Relaxed point defects in SrBi2B4O10 (P-1)

Each is one defect in a periodic cell, named by the atoms that it adds and removes. Nearby atoms may have rearranged, and its site needn't be the most stable one. Unless it was free, the lattice is the bulk crystal's, which may come from another functional.

One Bi vacancy (B24Bi11O60Sr6, charge -3), loosely relaxed in r2SCAN:
101
Lattice="-8.2115 6.7439 -0.0109 -2.2104 -5.0507 -9.1026 -1.8052 -8.4708 9.1426" pbc="T T T"
B -7.652 -0.34 -8.47
O -6.797 -0.372 -7.428
O -3.795 -5.311 -6.76
Bi -9.53 0.219 -6.046
B -4.591 -4.879 -5.687
Bi -6.141 -1.987 -5.464
O -4.444 -3.53 -5.402
O -8.829 -1.65 -5.366
O -5.409 -5.713 -4.995
O -6.599 0.872 -4.932
O -2.281 -6.045 -4.072
O -8.423 3.32 -3.764
O -7.11 -3.384 -3.666
Bi -9.489 -2.879 -3.661
Bi -2.722 -2.754 -3.69
O -3.174 -8.243 -3.601
O -4.459 -1.292 -3.581
B -3.069 -6.89 -3.349
B -4.287 0.058 -3.217
Bi -7.709 1.472 -3.055
Bi -6.412 -5.257 -3.022
O -3.859 -6.464 -2.274
O -11.486 -4.241 -2.326
O -4.68 -4.217 -2.242
O -8.534 -1.426 -2.199
O -6.07 2.598 -2.246
O -7.173 -8.231 -2.127
O -1.664 -1.387 -2.117
O -5.165 0.384 -2.134
O -2.417 -4.615 -1.664
B -10.618 -5.127 -1.629
B -3.787 -5.147 -1.592
O -9.24 -4.535 -1.641
Sr -6.009 -2.1 -1.566
Sr -7.422 4.693 -1.597
Sr -4.659 -8.944 -1.541
B -5.19 1.722 -1.495
B -7.617 -8.326 -0.857
B -8.956 -1.468 -0.906
O -8.42 2.385 -0.87
O -7.025 -4.391 -0.81
B -2.125 -1.473 -0.848
B -1.499 -4.651 -0.667
O -8.997 -8.451 -0.598
B -8.322 -4.667 -0.642
O -3.474 -1.776 -0.63
O -10.303 -1.57 -0.619
O -10.984 -5.387 -0.189
O -4.146 -5.376 -0.148
O -5.593 1.522 -0.062
O -8.029 -1.468 0.11
O -6.739 -8.335 0.195
O -1.277 -1.353 0.216
O -8.74 -5.12 0.612
O -1.906 -5.002 0.626
B -10.743 -2.132 0.615
O -3.284 1.5 0.588
O -3.775 -9.266 0.718
B -3.917 -2.129 0.65
O -5.197 -2.466 0.819
O -6.742 4.424 0.798
B -10.105 -5.321 0.851
B -3.258 -5.254 0.889
B -4.635 1.514 0.936
B -8.423 -1.703 1.548
Sr -7.595 2.118 1.539
Sr -4.802 -11.238 1.647
B -7.121 -8.507 1.636
Sr -6.191 -4.8 1.568
O -9.769 -2.295 1.581
B -1.673 -1.568 1.642
O -3.043 -2.099 1.693
O -10.53 -5.391 2.137
O -3.685 -5.279 2.166
O -7.538 -2.61 2.239
O -8.388 -0.364 2.206
O -5.015 1.554 2.226
O -6.479 -9.594 2.269
O -6.968 -7.195 2.291
O -0.814 -2.526 2.313
Bi -5.841 -1.558 3.029
B -9.164 0.029 3.315
B -7.621 -6.768 3.437
Bi -9.716 -3.874 3.611
O -9.091 1.397 3.55
O -7.475 -5.427 3.711
Bi -2.683 -3.939 3.687
O -3.612 -10.271 3.816
O -5.14 -3.405 3.763
O -9.866 -0.843 4.064
O -6.803 -1.006 5
O -3.467 -5.15 5.315
O -5.235 -7.541 5.398
Bi -5.985 -4.682 5.428
O -7.728 -3.19 5.492
B -7.602 -1.842 5.734
Bi -2.857 -7.085 5.915
O -8.377 -1.408 6.812
O -5.697 -6.079 7.639
O -3.412 -6.207 8.239
B -4.696 -6.416 8.502

One interstitial Bi atom (B24Bi13O60Sr6, charge +2, atomic moments summing to 0.9 μB), loosely relaxed in r2SCAN:
103
Lattice="-8.2115 6.7439 -0.0109 -2.2104 -5.0507 -9.1026 -1.8052 -8.4708 9.1426" pbc="T T T"
B -7.511 -0.498 -8.531
O -6.657 -0.473 -7.479
O -3.827 -5.482 -6.682
Bi -9.268 -0.112 -6.243
B -4.733 -5.03 -5.725
Bi -6.347 -2.346 -5.487
O -8.743 -1.947 -5.452
O -4.533 -3.687 -5.45
O -5.63 -5.82 -5.072
Bi -1.906 -4.093 -4.999
O -6.795 1.019 -5.048
O -10.216 0.559 -4.028
O -5.057 -1.315 -3.756
O -8.401 3.25 -3.848
O -7.135 -3.43 -3.73
O -3.157 -8.232 -3.568
Bi -9.607 -2.973 -3.638
B -4.759 0.023 -3.475
B -2.96 -6.894 -3.319
Bi -3.132 -2.309 -3.117
Bi -6.422 -5.278 -2.976
Bi -7.656 1.404 -2.982
O -3.792 -6.352 -2.342
O -11.457 -4.209 -2.272
O -4.687 -4.114 -2.274
O -5.381 0.407 -2.288
O -6.053 2.667 -2.316
O -7.111 -8.223 -2.166
O -8.633 -1.482 -2.149
O -1.536 -1.072 -1.976
O -2.436 -4.429 -1.684
B -10.574 -5.115 -1.553
B -3.771 -5.045 -1.626
O -9.234 -4.512 -1.598
B -5.21 1.732 -1.616
Sr -7.386 4.687 -1.574
Sr -4.622 -8.806 -1.5
Sr -6.207 -2.051 -1.464
O -5.639 -11.117 -0.918
B -7.557 -8.305 -0.888
B -9.048 -1.533 -0.865
O -8.407 2.407 -0.929
O -7.019 -4.367 -0.813
O -8.909 -8.587 -0.656
B -1.487 -4.608 -0.715
B -1.99 -1.26 -0.712
B -8.313 -4.634 -0.6
O -10.394 -1.715 -0.557
O -3.374 -1.491 -0.534
O -4.136 -5.32 -0.2
O -5.573 1.491 -0.203
O -10.983 -5.322 -0.128
O -6.696 -8.196 0.172
O -8.118 -1.474 0.16
O -1.12 -1.358 0.321
O -1.872 -5.102 0.536
O -3.301 1.645 0.522
O -8.732 -5.045 0.663
B -10.774 -2.141 0.72
B -3.851 -2.065 0.664
B -3.224 -5.293 0.829
O -5.151 -2.337 0.813
B -4.655 1.406 0.815
O -6.591 4.208 0.769
O -3.848 -9.186 0.944
B -10.098 -5.197 0.919
Sr -4.921 -11.419 1.372
Sr -7.615 1.888 1.443
Sr -6.121 -4.719 1.51
B -7.087 -8.411 1.606
O -2.931 -2.307 1.642
B -8.459 -1.687 1.587
O -9.823 -2.228 1.692
B -1.583 -1.715 1.686
O -3.632 -5.381 2.12
O -5.056 1.187 2.081
O -10.524 -5.144 2.201
O -6.231 -9.368 2.279
O -7.012 -7.095 2.284
O -0.715 -2.679 2.32
O -7.585 -2.645 2.284
O -8.368 -0.39 2.277
Bi -5.777 -1.51 3.047
Bi -4.554 -8.318 3.088
B -7.791 -6.641 3.36
B -9.122 -0.009 3.399
O -7.612 -5.278 3.593
Bi -2.668 -3.979 3.627
Bi -9.16 -3.689 3.68
O -5.089 -3.408 3.726
O -9.07 1.346 3.657
O -3.972 -10.146 4.021
O -9.803 -0.907 4.16
O -5.655 -7.72 4.994
O -6.731 -0.935 5.083
O -3.505 -5.16 5.295
Bi -5.833 -4.607 5.437
O -7.732 -3.105 5.429
B -7.573 -1.759 5.766
Bi -2.71 -6.995 6.054
O -8.344 -1.383 6.87
O -5.638 -6.272 7.412
B -4.714 -6.377 8.395

O in place of one Sr atom (B24Bi12O61Sr5, charge -2), loosely relaxed in r2SCAN:
102
Lattice="-8.2115 6.7439 -0.0109 -2.2104 -5.0507 -9.1026 -1.8052 -8.4708 9.1426" pbc="T T T"
B -7.601 -0.421 -8.494
O -6.687 -0.488 -7.494
O -3.879 -5.497 -6.755
Bi -9.567 0.242 -6.097
B -4.658 -5.044 -5.715
Bi -6.169 -2.258 -5.542
O -4.551 -3.718 -5.359
O -8.788 -1.621 -5.361
O -6.792 0.951 -5.078
O -5.501 -5.889 -5.015
O -2.283 -6.04 -4.058
O -8.5 3.274 -3.859
O -7.101 -3.406 -3.816
Bi -2.716 -2.902 -3.666
Bi -9.521 -2.832 -3.704
O -4.537 -1.436 -3.674
O -3.2 -8.225 -3.578
B -4.512 -0.06 -3.436
B -3.081 -6.87 -3.331
Bi -6.412 -5.265 -3.051
Bi -7.751 1.44 -3.117
O -11.441 -4.255 -2.275
O -4.649 -4.171 -2.326
O -5.279 0.296 -2.3
O -6.072 2.554 -2.335
O -7.18 -8.29 -2.18
O -3.858 -6.433 -2.247
O -8.466 -1.454 -2.191
O -1.741 -1.607 -2.053
O -9.179 -4.609 -1.713
O -2.431 -4.542 -1.677
B -10.544 -5.178 -1.595
B -3.8 -5.096 -1.61
Sr -5.995 -2.07 -1.554
B -5.199 1.626 -1.623
Sr -7.466 4.655 -1.595
Sr -4.668 -8.943 -1.49
B -7.623 -8.332 -0.904
O -6.99 -4.293 -0.891
B -8.91 -1.52 -0.911
O -8.416 2.338 -0.901
B -2.183 -1.596 -0.789
B -1.494 -4.678 -0.692
B -8.282 -4.59 -0.69
O -10.266 -1.699 -0.683
O -8.983 -8.536 -0.639
O -3.557 -1.717 -0.551
O -10.87 -5.44 -0.186
O -4.181 -5.265 -0.171
O -5.586 1.417 -0.196
O -6.743 -8.225 0.141
O -8.035 -1.448 0.144
O -1.302 -1.553 0.247
B -2.528 -8.63 0.635
O -1.908 -5.124 0.57
O -8.681 -4.927 0.594
O -3.319 1.693 0.563
B -3.98 -2.171 0.697
O -3.847 -8.569 0.802
B -4.657 1.485 0.825
O -6.686 4.363 0.809
B -10.02 -5.325 0.867
B -3.268 -5.287 0.855
O -5.277 -2.436 0.861
Sr -6.228 -4.694 1.509
Sr -7.581 2.062 1.497
B -7.129 -8.42 1.577
O -9.838 -2.124 1.621
B -8.446 -1.656 1.584
O -3.068 -2.323 1.694
B -1.704 -1.731 1.663
O -3.678 -5.383 2.141
O -5.091 1.412 2.113
O -7.076 -7.07 2.212
O -10.3 -5.547 2.167
O -6.271 -9.315 2.296
O -0.817 -2.663 2.34
O -7.615 -2.613 2.285
O -8.33 -0.328 2.252
Bi -4.547 -8.276 2.954
Bi -5.87 -1.572 3.056
O -3.734 -10.297 3.308
B -7.806 -6.684 3.342
B -9.108 0.094 3.353
O -7.644 -5.339 3.637
Bi -9.493 -3.991 3.583
O -9.01 1.462 3.575
Bi -2.697 -3.975 3.69
O -5.167 -3.464 3.725
O -9.855 -0.731 4.098
O -3.428 -9.604 4.644
O -5.672 -7.628 4.949
O -6.776 -1.069 5.039
O -3.484 -5.214 5.312
Bi -5.962 -4.689 5.423
O -7.762 -3.238 5.468
B -7.615 -1.891 5.735
Bi -2.713 -7.042 6.074
O -8.396 -1.448 6.803
O -5.653 -6.306 7.451
O -3.42 -6.131 8.136
B -4.683 -6.402 8.44

O in place of one Sr atom (B24Bi12O61Sr5, charge -3, atomic moments summing to 0.9 μB), loosely relaxed in r2SCAN:
102
Lattice="-8.2115 6.7439 -0.0109 -2.2104 -5.0507 -9.1026 -1.8052 -8.4708 9.1426" pbc="T T T"
B -7.615 -0.414 -8.494
O -6.706 -0.519 -7.496
O -3.868 -5.491 -6.697
Bi -9.572 0.236 -6.085
B -4.668 -5.032 -5.673
Bi -6.169 -2.239 -5.532
O -8.796 -1.632 -5.365
O -4.578 -3.705 -5.344
O -6.802 0.942 -5.062
O -5.504 -5.888 -4.977
O -2.237 -6.076 -4.025
O -8.498 3.291 -3.865
O -7.108 -3.406 -3.784
Bi -2.611 -2.71 -3.795
Bi -9.519 -2.823 -3.71
O -4.534 -1.36 -3.726
O -3.197 -8.241 -3.558
B -4.513 0.009 -3.462
B -3.066 -6.887 -3.311
Bi -7.763 1.444 -3.107
Bi -6.415 -5.267 -3.03
O -11.439 -4.265 -2.266
O -4.68 -4.188 -2.296
O -5.281 0.331 -2.311
O -6.088 2.583 -2.333
O -7.186 -8.307 -2.174
O -3.855 -6.44 -2.245
O -8.444 -1.433 -2.205
O -1.698 -1.566 -1.993
O -9.175 -4.633 -1.716
O -2.436 -4.547 -1.684
B -10.545 -5.196 -1.607
B -3.799 -5.093 -1.614
Sr -5.956 -2.07 -1.583
B -5.217 1.653 -1.62
Sr -7.466 4.684 -1.595
Sr -4.69 -8.988 -1.503
B -7.624 -8.344 -0.9
O -7.01 -4.26 -0.864
B -8.888 -1.501 -0.926
O -8.427 2.364 -0.91
B -1.508 -4.658 -0.701
B -8.299 -4.572 -0.677
O -10.243 -1.706 -0.705
B -2.163 -1.572 -0.747
O -8.993 -8.504 -0.631
O -3.543 -1.699 -0.529
O -10.865 -5.502 -0.201
O -4.175 -5.285 -0.161
O -5.61 1.433 -0.198
O -8.021 -1.416 0.132
O -6.744 -8.268 0.151
O -1.3 -1.531 0.303
O -1.905 -5.089 0.576
O -8.71 -4.893 0.606
B -10.726 -1.916 0.593
O -3.33 1.626 0.551
B -3.975 -2.162 0.709
O -3.83 -8.684 0.771
B -4.672 1.47 0.823
O -6.702 4.377 0.799
B -10.023 -5.379 0.857
B -3.263 -5.275 0.862
O -5.269 -2.449 0.852
Sr -6.235 -4.708 1.532
Sr -7.588 2.097 1.488
B -7.143 -8.436 1.591
O -9.829 -2.092 1.611
B -8.428 -1.627 1.572
O -3.081 -2.294 1.728
B -1.709 -1.715 1.706
O -10.281 -5.66 2.149
O -3.665 -5.368 2.15
O -5.104 1.411 2.109
O -7.131 -7.082 2.194
O -8.31 -0.295 2.231
O -6.315 -9.342 2.329
O -7.604 -2.581 2.269
O -0.83 -2.661 2.373
Bi -4.459 -8.491 2.981
O -3.837 -10.592 3.138
Bi -5.849 -1.565 3.05
B -7.82 -6.689 3.343
B -9.071 0.125 3.344
Bi -9.646 -3.979 3.529
O -7.65 -5.352 3.65
O -8.984 1.49 3.567
Bi -2.709 -3.974 3.697
O -5.18 -3.474 3.714
O -9.791 -0.708 4.098
O -3.266 -9.391 4.78
O -5.653 -7.558 4.946
O -6.779 -1.073 5.018
O -3.471 -5.228 5.302
Bi -6.011 -4.727 5.39
O -7.772 -3.242 5.448
B -7.62 -1.899 5.706
Bi -2.706 -7.085 6.037
O -8.403 -1.452 6.771
O -5.678 -6.265 7.468
O -3.432 -6.179 8.136
B -4.696 -6.427 8.438

O in place of one Bi atom (B24Bi11O61Sr6, charge +1), loosely relaxed in r2SCAN:
102
Lattice="-8.2115 6.7439 -0.0109 -2.2104 -5.0507 -9.1026 -1.8052 -8.4708 9.1426" pbc="T T T"
B -7.471 -0.448 -8.421
O -6.516 -0.531 -7.434
O -3.821 -5.4 -6.815
Bi -9.484 0.199 -6.055
B -4.608 -4.962 -5.744
O -4.458 -3.609 -5.473
Bi -6.378 -2.25 -5.397
O -8.74 -1.654 -5.291
O -6.843 1.015 -5.064
O -5.445 -5.776 -5.037
O -2.315 -5.97 -4.086
O -8.487 3.415 -3.794
O -7.108 -3.427 -3.738
O -3.146 -8.188 -3.566
Bi -9.581 -2.858 -3.604
O -4.558 -1.448 -3.615
Bi -2.88 -2.993 -3.523
B -3.057 -6.829 -3.335
B -4.539 -0.086 -3.349
Bi -7.778 1.546 -3.077
Bi -6.387 -5.3 -3.042
O -11.445 -4.262 -2.267
O -4.565 -4.119 -2.343
O -6.042 2.583 -2.3
O -3.834 -6.402 -2.243
O -1.793 -1.528 -2.152
O -5.29 0.299 -2.232
O -7.081 -8.291 -2.109
O -8.575 -1.459 -2.115
O -2.378 -4.521 -1.686
B -10.54 -5.153 -1.56
B -3.747 -5.089 -1.587
O -9.201 -4.534 -1.617
B -5.2 1.642 -1.59
Sr -4.568 -8.899 -1.462
Sr -6.088 -2.063 -1.456
Sr -7.404 4.702 -1.513
O -5.609 -11.199 -0.877
O -6.962 -4.401 -0.856
B -2.191 -1.536 -0.859
O -8.378 2.437 -0.881
B -7.52 -8.318 -0.834
B -8.997 -1.519 -0.822
B -1.445 -4.609 -0.675
O -8.868 -8.54 -0.56
B -8.265 -4.638 -0.631
O -3.546 -1.745 -0.581
O -10.345 -1.658 -0.532
O -4.125 -5.239 -0.174
O -10.907 -5.402 -0.126
O -5.559 1.458 -0.149
O -6.627 -8.174 0.22
O -8.065 -1.52 0.196
O -1.284 -1.431 0.167
O -1.86 -5.049 0.576
O -3.298 1.742 0.604
O -8.671 -5.014 0.652
B -10.756 -2.194 0.726
B -3.94 -2.148 0.696
O -3.774 -9.403 0.821
B -10.03 -5.231 0.924
B -3.215 -5.225 0.865
O -5.232 -2.423 0.906
B -4.649 1.524 0.877
O -6.549 4.345 0.903
Sr -4.745 -11.553 1.451
Sr -6.126 -4.747 1.542
Sr -7.597 2.049 1.523
B -7.058 -8.29 1.612
B -8.457 -1.696 1.628
B -1.648 -1.668 1.607
O -9.807 -2.238 1.714
O -3.003 -2.241 1.679
O -3.636 -5.281 2.141
O -10.461 -5.24 2.208
O -5.077 1.441 2.165
O -7.039 -7.052 2.297
O -0.75 -2.587 2.279
O -8.34 -0.362 2.278
O -6.119 -9.313 2.372
O -7.586 -2.64 2.357
Bi -5.829 -1.549 3.071
O -5.066 -8.702 3.165
B -7.813 -6.647 3.388
B -9.083 0.048 3.397
O -4.246 -9.611 3.509
O -7.645 -5.289 3.649
O -9.033 1.418 3.618
Bi -2.679 -3.934 3.651
Bi -9.314 -3.837 3.701
O -5.106 -3.422 3.785
O -9.726 -0.826 4.202
O -5.706 -7.654 5.02
O -6.635 -1.041 5.146
O -3.448 -5.166 5.321
Bi -5.853 -4.652 5.47
O -7.7 -3.187 5.485
B -7.525 -1.843 5.804
Bi -2.704 -7.038 5.991
O -8.316 -1.427 6.874
O -5.622 -6.33 7.453
B -4.688 -6.398 8.443

O in place of one Bi atom (B24Bi11O61Sr6, charge -1), loosely relaxed in r2SCAN:
102
Lattice="-8.2115 6.7439 -0.0109 -2.2104 -5.0507 -9.1026 -1.8052 -8.4708 9.1426" pbc="T T T"
B -7.663 -0.346 -8.502
O -6.824 -0.283 -7.45
O -3.829 -5.343 -6.819
Bi -9.535 0.222 -6.09
B -4.616 -4.892 -5.753
Bi -6.179 -2.042 -5.556
O -4.448 -3.54 -5.49
O -8.804 -1.623 -5.377
O -5.449 -5.698 -5.042
O -6.701 0.949 -4.993
O -2.298 -5.998 -4.099
O -8.487 3.385 -3.846
O -7.108 -3.383 -3.687
Bi -9.46 -2.835 -3.662
O -3.156 -8.211 -3.607
Bi -2.759 -2.965 -3.609
O -4.56 -1.527 -3.552
B -3.059 -6.859 -3.361
B -4.386 -0.22 -3.242
Bi -7.782 1.511 -3.115
Bi -6.408 -5.257 -3.04
O -6.056 2.555 -2.367
O -3.835 -6.44 -2.268
O -11.42 -4.208 -2.294
O -4.629 -4.182 -2.286
O -5.193 0.306 -2.256
O -7.162 -8.282 -2.153
O -8.551 -1.411 -2.152
O -1.777 -1.586 -2.111
O -2.395 -4.578 -1.681
B -10.555 -5.114 -1.579
B -3.77 -5.13 -1.595
O -9.195 -4.545 -1.613
B -5.181 1.672 -1.635
Sr -7.464 4.681 -1.612
Sr -4.601 -8.875 -1.494
Sr -6.081 -2.142 -1.506
B -7.624 -8.345 -0.871
B -8.979 -1.481 -0.86
O -8.389 2.393 -0.912
O -6.985 -4.434 -0.791
B -2.208 -1.577 -0.834
O -8.988 -8.565 -0.654
B -1.461 -4.644 -0.687
B -8.291 -4.657 -0.599
O -3.566 -1.79 -0.585
O -10.324 -1.583 -0.566
O -10.96 -5.349 -0.155
O -4.119 -5.326 -0.161
O -5.562 1.502 -0.204
O -6.759 -8.24 0.175
O -8.042 -1.515 0.152
O -1.324 -1.433 0.194
O -3.272 1.546 0.478
O -1.86 -5.029 0.591
O -8.738 -5.02 0.675
B -3.974 -2.153 0.698
B -10.761 -2.103 0.692
O -3.791 -9.25 0.8
B -4.624 1.518 0.808
O -6.753 4.424 0.769
B -10.112 -5.195 0.911
B -3.214 -5.241 0.874
O -5.26 -2.461 0.891
Sr -4.865 -11.28 1.519
Sr -6.129 -4.82 1.548
Sr -7.569 2.113 1.496
B -7.145 -8.467 1.62
B -8.436 -1.681 1.584
B -1.697 -1.615 1.625
O -9.795 -2.204 1.669
O -3.064 -2.163 1.709
O -5.02 1.557 2.099
O -6.52 -9.596 2.189
O -3.632 -5.262 2.152
O -10.566 -5.17 2.189
O -8.309 -0.333 2.214
O -6.968 -7.161 2.317
O -7.584 -2.622 2.325
O -0.821 -2.551 2.308
Bi -5.836 -1.535 3.035
B -9.051 0.075 3.338
B -7.751 -6.705 3.361
O -9.022 1.443 3.547
O -7.674 -5.322 3.574
Bi -9.353 -3.825 3.628
Bi -2.631 -3.918 3.671
O -5.115 -3.372 3.781
O -4.642 -8.627 4.003
O -9.667 -0.805 4.15
O -3.764 -9.646 4.31
O -6.727 -1.005 5.066
O -5.214 -7.895 5.294
O -3.443 -5.174 5.296
Bi -5.874 -4.589 5.436
O -7.73 -3.166 5.461
B -7.578 -1.814 5.757
Bi -2.642 -7.024 5.954
O -8.353 -1.399 6.845
O -5.631 -6.241 7.419
O -3.389 -6.137 8.179
B -4.671 -6.428 8.377

O in place of one Bi atom (B24Bi11O61Sr6, charge +2, atomic moments summing to 0.9 μB), loosely relaxed in r2SCAN:
102
Lattice="-8.2115 6.7439 -0.0109 -2.2104 -5.0507 -9.1026 -1.8052 -8.4708 9.1426" pbc="T T T"
B -7.519 -0.527 -8.396
O -6.581 -0.634 -7.384
O -3.771 -5.376 -6.801
Bi -9.386 0.226 -6.039
B -4.648 -4.931 -5.801
O -4.63 -3.54 -5.684
Bi -6.37 -2.317 -5.461
O -8.482 -1.654 -5.288
O -6.879 1.067 -5.152
O -5.399 -5.769 -5.052
O -10.261 0.52 -4.051
O -7.129 -3.51 -3.883
O -5.366 -1.288 -3.924
O -8.266 3.486 -3.699
O -3.201 -8.3 -3.637
Bi -9.555 -2.973 -3.623
B -4.89 -0.02 -3.58
B -2.996 -6.946 -3.385
O -2.568 -1.724 -3.208
Bi -6.277 -5.341 -3.03
Bi -7.844 1.573 -3.015
O -3.832 -6.439 -2.385
O -11.425 -4.175 -2.323
O -4.684 -4.195 -2.284
O -5.346 0.302 -2.309
O -6.013 2.571 -2.293
O -7.122 -8.263 -2.078
O -8.626 -1.61 -2.12
O -1.586 -1.231 -2.051
B -3.753 -5.105 -1.677
O -2.405 -4.591 -1.708
O -9.233 -4.546 -1.66
B -10.58 -5.115 -1.58
B -5.169 1.617 -1.642
Sr -4.588 -8.812 -1.466
Sr -6.036 -2.118 -1.541
Sr -7.315 4.643 -1.532
O -5.582 -11.139 -0.879
O -7.016 -4.394 -0.892
O -8.431 2.386 -0.875
B -7.55 -8.374 -0.802
B -9.025 -1.617 -0.826
B -2.121 -1.47 -0.77
B -8.302 -4.662 -0.666
B -1.531 -4.641 -0.687
O -3.455 -1.683 -0.602
O -8.898 -8.575 -0.513
O -10.387 -1.753 -0.508
O -4.152 -5.422 -0.218
O -10.975 -5.279 -0.155
O -5.529 1.415 -0.195
O -6.65 -8.363 0.238
O -8.092 -1.543 0.178
O -1.186 -1.448 0.202
O -8.712 -5.071 0.609
O -1.941 -5.016 0.61
O -3.278 1.729 0.56
B -3.877 -2.118 0.678
B -3.283 -5.341 0.833
B -10.758 -2.115 0.795
B -4.624 1.517 0.812
B -10.079 -5.213 0.899
O -5.167 -2.394 0.859
O -6.59 4.259 0.908
O -3.856 -9.071 1.067
Sr -6.162 -4.641 1.442
Sr -4.814 -11.487 1.505
Sr -7.643 2.01 1.465
B -7.038 -8.572 1.641
B -8.443 -1.717 1.618
O -9.797 -2.265 1.732
O -2.945 -2.223 1.669
B -1.584 -1.67 1.666
O -3.722 -5.484 2.128
O -5.084 1.465 2.106
O -10.512 -5.241 2.179
O -6.898 -7.193 2.308
O -7.541 -2.625 2.318
O -8.382 -0.382 2.264
O -6.173 -9.458 2.385
O -0.706 -2.581 2.353
Bi -4.733 -7.941 2.985
Bi -5.852 -1.493 3.074
B -7.771 -6.672 3.348
B -9.17 0.046 3.337
O -7.542 -5.319 3.538
Bi -2.626 -3.946 3.642
O -9.035 1.403 3.595
Bi -9.272 -3.953 3.739
O -5.096 -3.344 3.809
O -9.993 -0.762 4.062
O -3.842 -9.949 4.835
O -5.8 -7.728 4.891
O -6.892 -0.923 5.01
O -3.481 -5.12 5.31
Bi -5.858 -4.573 5.48
O -7.706 -3.146 5.484
B -7.637 -1.783 5.749
Bi -2.7 -6.948 6.038
O -8.416 -1.392 6.855
O -5.573 -6.393 7.398
B -4.662 -6.396 8.406

Sr in place of one O atom (B24Bi12O59Sr7, charge +2), loosely relaxed in r2SCAN:
102
Lattice="-8.2115 6.7439 -0.0109 -2.2104 -5.0507 -9.1026 -1.8052 -8.4708 9.1426" pbc="T T T"
B -7.528 -0.443 -8.355
O -8.817 -0.708 -8.113
O -6.561 -0.683 -7.447
O -3.853 -5.406 -6.774
Bi -9.542 0.203 -5.979
B -4.62 -5.014 -5.675
O -4.459 -3.658 -5.374
Bi -6.438 -2.159 -5.421
O -8.73 -1.635 -5.256
O -5.467 -5.826 -4.994
O -6.636 0.831 -5.034
O -2.386 -5.883 -4.089
O -8.311 3.374 -4.097
O -7.157 -3.383 -3.696
Bi -3.082 -2.944 -3.73
O -3.146 -8.12 -3.571
Bi -9.576 -2.805 -3.585
O -4.67 -1.438 -3.549
B -3.085 -6.764 -3.322
B -4.493 -0.065 -3.331
Bi -7.709 1.58 -3.12
Bi -6.449 -5.243 -3.006
O -11.517 -4.137 -2.251
O -4.659 -4.108 -2.282
O -5.27 0.384 -2.252
O -6.045 2.656 -2.31
O -3.845 -6.363 -2.216
O -7.281 -8.077 -2.115
O -8.599 -1.386 -2.081
O -1.636 -1.405 -2.108
B -10.657 -5.141 -1.674
O -2.409 -4.479 -1.69
B -3.764 -5.036 -1.575
O -9.291 -4.596 -1.641
B -5.199 1.713 -1.604
Sr -6.124 -2.029 -1.475
Sr -4.599 -8.697 -1.395
Sr -7.327 4.661 -1.269
O -8.379 2.449 -0.964
B -2.11 -1.479 -0.85
O -5.66 -11.05 -0.807
B -7.623 -8.266 -0.824
O -7.093 -4.386 -0.766
B -9.016 -1.463 -0.792
B -1.453 -4.595 -0.73
B -8.383 -4.683 -0.628
O -3.473 -1.685 -0.626
O -8.976 -8.382 -0.461
O -10.358 -1.736 -0.515
O -11.078 -5.57 -0.302
O -5.584 1.53 -0.165
O -4.098 -5.228 -0.137
O -6.666 -8.4 0.151
O -8.119 -1.376 0.245
O -1.236 -1.415 0.217
O -1.809 -5.042 0.544
O -8.874 -5.15 0.621
B -3.915 -2.113 0.627
O -3.325 1.681 0.598
B -10.222 -5.541 0.74
B -10.734 -2.228 0.741
O -5.208 -2.394 0.822
O -3.761 -9.435 0.916
B -3.155 -5.181 0.877
B -4.689 1.528 0.876
Sr -4.898 -11.587 1.488
Sr -5.992 -4.759 1.507
Sr -7.621 2.02 1.524
B -6.996 -8.603 1.591
O -3.009 -2.223 1.645
B -1.658 -1.656 1.62
B -8.476 -1.642 1.677
O -9.828 -2.212 1.765
O -10.64 -5.753 2.019
O -6.956 -7.271 2.2
O -3.549 -5.192 2.164
O -5.111 1.445 2.161
O -6.167 -9.535 2.304
O -7.575 -2.611 2.298
O -0.79 -2.588 2.325
O -8.402 -0.342 2.392
Bi -5.831 -1.497 2.981
Bi -4.449 -8.506 3.127
Bi -9.191 -4.441 3.12
B -7.602 -6.9 3.352
B -9.232 0.185 3.395
O -7.413 -5.515 3.578
O -9.048 1.535 3.621
Bi -2.622 -3.756 3.657
O -5.133 -3.362 3.716
O -1.901 -7.298 4.126
O -5.494 -7.747 5.063
O -6.63 -0.998 5.076
Sr -10.238 -2.641 5.242
Bi -5.914 -4.478 5.444
O -7.773 -3.124 5.376
O -3.506 -4.786 5.489
B -7.538 -1.791 5.685
Bi -2.966 -6.625 6.174
O -8.476 -1.355 6.641
O -5.635 -6.208 7.479
B -4.744 -6.312 8.494
